Relaxed structures from a DFT study of Ti(NH2)Br2 adsorbed on N/Ti-terminated TiN(100)

They can include metastable forms and reference structures, such as a clean host or a free molecule. Learned potentials proposed many of the starting structures, and made any amorphous part.

A slab (Br2H2N49Ti49), relaxed in rev-vdW-DF2 with the first 48 atoms held:
102
Lattice="10.7848 0 0 -4.148 9.9552 0 0 0 22.5" pbc="T T F"
N 0.01 0 6
Ti 2.084 0.415 6
N 4.158 0.83 6
Ti 6.232 1.244 6
N 8.306 1.659 6
Ti -0.405 2.074 6
N 1.669 2.489 6
Ti 3.743 2.904 6
N 5.817 3.318 6
Ti 7.891 3.733 6
N -0.82 4.148 6
Ti 1.254 4.563 6
N 3.328 4.978 6
Ti 5.402 5.392 6
N 7.476 5.807 6
Ti -1.234 6.222 6
N 0.84 6.637 6
Ti 2.914 7.052 6
N 4.988 7.466 6
Ti 7.062 7.881 6
N -1.649 8.296 6
Ti 0.425 8.711 6
N 2.499 9.126 6
Ti 4.573 9.54 6
Ti 0.01 0 8.115
N 2.084 0.415 8.115
Ti 4.158 0.83 8.115
N 6.232 1.244 8.115
Ti 8.306 1.659 8.115
N -0.405 2.074 8.115
Ti 1.669 2.489 8.115
N 3.743 2.904 8.115
Ti 5.817 3.318 8.115
N 7.891 3.733 8.115
Ti -0.82 4.148 8.115
N 1.254 4.563 8.115
Ti 3.328 4.978 8.115
N 5.402 5.392 8.115
Ti 7.476 5.807 8.115
N -1.234 6.222 8.115
Ti 0.84 6.637 8.115
N 2.914 7.052 8.115
Ti 4.988 7.466 8.115
N 7.062 7.881 8.115
Ti -1.649 8.296 8.115
N 0.425 8.711 8.115
Ti 2.499 9.126 8.115
N 4.573 9.54 8.115
N 0.01 0.003 10.237
Ti 2.084 0.391 10.224
N 4.158 0.827 10.243
Ti 6.231 1.249 10.21
N 8.305 1.657 10.237
Ti -0.408 2.09 10.223
N 1.668 2.49 10.243
Ti 3.739 2.91 10.209
N 5.816 3.318 10.236
Ti 7.905 3.737 10.219
Ti 1.229 4.59 10.239
N 3.323 4.977 10.238
Ti 5.402 5.39 10.209
N 0.838 6.638 10.244
Ti 2.883 7.04 10.222
N 4.984 7.466 10.238
Ti 7.091 7.88 10.217
Ti 0.405 8.681 10.236
N 2.495 9.126 10.239
Ti 4.58 9.542 10.207
N -0.82 4.154 10.259
N 7.484 5.809 10.254
N -1.647 8.289 10.258
Ti -1.214 6.228 10.377
Ti 10.775 0.005 12.226
Ti 4.171 0.842 12.231
Ti 8.29 1.649 12.228
Ti 1.684 2.481 12.229
Ti 5.812 3.301 12.226
Ti 3.343 4.964 12.225
Ti 4.978 7.48 12.222
Ti 2.505 9.145 12.223
Ti -0.824 4.065 12.332
Ti 7.396 5.788 12.25
N 2.947 7.06 12.348
N 7.035 7.882 12.35
Ti -1.681 8.371 12.333
N 2.079 0.443 12.356
N 6.23 1.245 12.381
N -0.403 2.047 12.356
N 3.744 2.902 12.379
N 7.869 3.719 12.352
N 1.274 4.543 12.368
N 5.397 5.39 12.381
Ti 0.903 6.651 12.369
N 0.438 8.74 12.37
N 4.568 9.54 12.377
N -1.24 6.22 12.46
Ti -1.077 6.256 14.397
N 0.888 6.644 14.537
H 1.47 5.909 14.951
H 1.144 7.543 14.957
Br -1.061 3.916 15.169
Br -1.966 8.42 15.167

A slab (Br2H2N49Ti49, net moment 1 μB), relaxed in rev-vdW-DF2 with the first 48 atoms held:
102
Lattice="10.7848 0 0 -4.148 9.9552 0 0 0 22.5" pbc="T T F"
N 0.01 0 6
Ti 2.084 0.415 6
N 4.158 0.83 6
Ti 6.232 1.244 6
N 8.306 1.659 6
Ti -0.405 2.074 6
N 1.669 2.489 6
Ti 3.743 2.904 6
N 5.817 3.318 6
Ti 7.891 3.733 6
N -0.82 4.148 6
Ti 1.254 4.563 6
N 3.328 4.978 6
Ti 5.402 5.392 6
N 7.476 5.807 6
Ti -1.234 6.222 6
N 0.84 6.637 6
Ti 2.914 7.052 6
N 4.988 7.466 6
Ti 7.062 7.881 6
N -1.649 8.296 6
Ti 0.425 8.711 6
N 2.499 9.126 6
Ti 4.573 9.54 6
Ti 0.01 0 8.115
N 2.084 0.415 8.115
Ti 4.158 0.83 8.115
N 6.232 1.244 8.115
Ti 8.306 1.659 8.115
N -0.405 2.074 8.115
Ti 1.669 2.489 8.115
N 3.743 2.904 8.115
Ti 5.817 3.318 8.115
N 7.891 3.733 8.115
Ti -0.82 4.148 8.115
N 1.254 4.563 8.115
Ti 3.328 4.978 8.115
N 5.402 5.392 8.115
Ti 7.476 5.807 8.115
N -1.234 6.222 8.115
Ti 0.84 6.637 8.115
N 2.914 7.052 8.115
Ti 4.988 7.466 8.115
N 7.062 7.881 8.115
Ti -1.649 8.296 8.115
N 0.425 8.711 8.115
Ti 2.499 9.126 8.115
N 4.573 9.54 8.115
Ti 2.059 0.406 10.222
N 4.157 0.831 10.236
Ti 6.262 1.236 10.216
Ti -0.423 2.049 10.235
N 1.667 2.489 10.24
Ti 3.75 2.904 10.207
N 5.817 3.322 10.238
Ti 7.893 3.71 10.224
N -0.82 4.146 10.241
Ti 1.252 4.565 10.211
N 3.328 4.978 10.236
Ti 5.398 5.419 10.223
N 7.476 5.809 10.242
Ti -1.239 6.228 10.21
N 0.84 6.637 10.239
Ti 2.933 7.064 10.226
Ti 7.03 7.902 10.236
N -1.655 8.294 10.241
Ti 0.429 8.71 10.212
N 0.005 -0.001 10.256
N 8.308 1.652 10.253
N 4.987 7.471 10.251
N 2.506 9.127 10.256
Ti 4.588 9.543 10.364
Ti 4.148 0.846 12.222
Ti 1.677 2.508 12.23
Ti 5.799 3.325 12.225
Ti -0.806 4.157 12.232
Ti 3.314 4.966 12.223
Ti 7.494 5.798 12.226
Ti 0.83 6.617 12.228
Ti -1.635 8.284 12.232
N 2.129 0.428 12.332
N 6.207 1.248 12.338
Ti 8.274 1.743 12.329
Ti 2.407 9.106 12.275
Ti 0.104 0.019 12.352
N -0.388 2.099 12.364
N 3.741 2.905 12.376
N 7.888 3.761 12.355
N 1.254 4.564 12.381
N 5.405 5.369 12.369
N -1.233 6.22 12.378
N 2.89 7.035 12.367
Ti 4.997 7.391 12.376
N 7.081 7.863 12.353
N 0.418 8.708 12.384
N 4.575 9.553 12.441
Ti 4.734 9.543 14.354
N 4.812 7.524 14.58
H 3.982 6.992 14.854
Br 7.949 1.767 15.117
H 5.612 7.17 15.114
Br -3.669 9.885 15.095

A slab (Br2H2N49Ti49), relaxed in rev-vdW-DF2 with the first 48 atoms held:
102
Lattice="10.7848 0 0 -4.148 9.9552 0 0 0 22.5" pbc="T T F"
N 0.01 0 6
Ti 2.084 0.415 6
N 4.158 0.83 6
Ti 6.232 1.244 6
N 8.306 1.659 6
Ti -0.405 2.074 6
N 1.669 2.489 6
Ti 3.743 2.904 6
N 5.817 3.318 6
Ti 7.891 3.733 6
N -0.82 4.148 6
Ti 1.254 4.563 6
N 3.328 4.978 6
Ti 5.402 5.392 6
N 7.476 5.807 6
Ti -1.234 6.222 6
N 0.84 6.637 6
Ti 2.914 7.052 6
N 4.988 7.466 6
Ti 7.062 7.881 6
N -1.649 8.296 6
Ti 0.425 8.711 6
N 2.499 9.126 6
Ti 4.573 9.54 6
Ti 0.01 0 8.115
N 2.084 0.415 8.115
Ti 4.158 0.83 8.115
N 6.232 1.244 8.115
Ti 8.306 1.659 8.115
N -0.405 2.074 8.115
Ti 1.669 2.489 8.115
N 3.743 2.904 8.115
Ti 5.817 3.318 8.115
N 7.891 3.733 8.115
Ti -0.82 4.148 8.115
N 1.254 4.563 8.115
Ti 3.328 4.978 8.115
N 5.402 5.392 8.115
Ti 7.476 5.807 8.115
N -1.234 6.222 8.115
Ti 0.84 6.637 8.115
N 2.914 7.052 8.115
Ti 4.988 7.466 8.115
N 7.062 7.881 8.115
Ti -1.649 8.296 8.115
N 0.425 8.711 8.115
Ti 2.499 9.126 8.115
N 4.573 9.54 8.115
N 0.01 -0.001 10.236
Ti 2.08 0.441 10.224
N 4.157 0.831 10.243
Ti 6.227 1.25 10.21
N 8.306 1.659 10.238
Ti -0.384 2.082 10.226
Ti 3.712 2.924 10.236
N 5.812 3.316 10.241
Ti 7.895 3.732 10.213
Ti 5.376 5.383 10.223
N 7.475 5.809 10.235
Ti -1.203 6.219 10.213
Ti 2.895 7.026 10.236
N 4.985 7.467 10.24
Ti 7.069 7.883 10.207
N -1.649 8.301 10.238
Ti 0.427 8.688 10.224
N 2.499 9.123 10.242
Ti 4.571 9.544 10.21
N 1.669 2.493 10.251
N -0.814 4.149 10.251
N 3.322 4.976 10.254
N 0.842 6.63 10.254
Ti 1.27 4.565 10.363
Ti 4.176 0.821 12.228
Ti 8.297 1.639 12.227
Ti 5.833 3.306 12.232
Ti 7.466 5.825 12.221
Ti 4.996 7.486 12.229
Ti -1.666 8.302 12.225
Ti 2.513 9.135 12.232
Ti 6.633 9.945 12.224
Ti -0.919 4.13 12.255
N 5.453 5.407 12.331
N -1.257 6.222 12.342
Ti 0.808 6.718 12.326
N 2.087 0.391 12.37
N 6.234 1.242 12.378
N -0.428 2.062 12.374
Ti 1.677 2.415 12.373
N 3.765 2.885 12.355
N 7.884 3.731 12.382
N 1.256 4.574 12.446
Ti 3.426 4.996 12.351
N 2.931 7.076 12.367
N 7.061 7.884 12.375
N 0.422 8.736 12.359
N 4.573 9.541 12.381
Ti 1.481 4.567 14.351
N 1.499 2.554 14.587
H 0.653 2.039 14.846
H 2.283 2.177 15.128
Br 3.833 4.926 15.095
Br 0.471 6.694 15.135
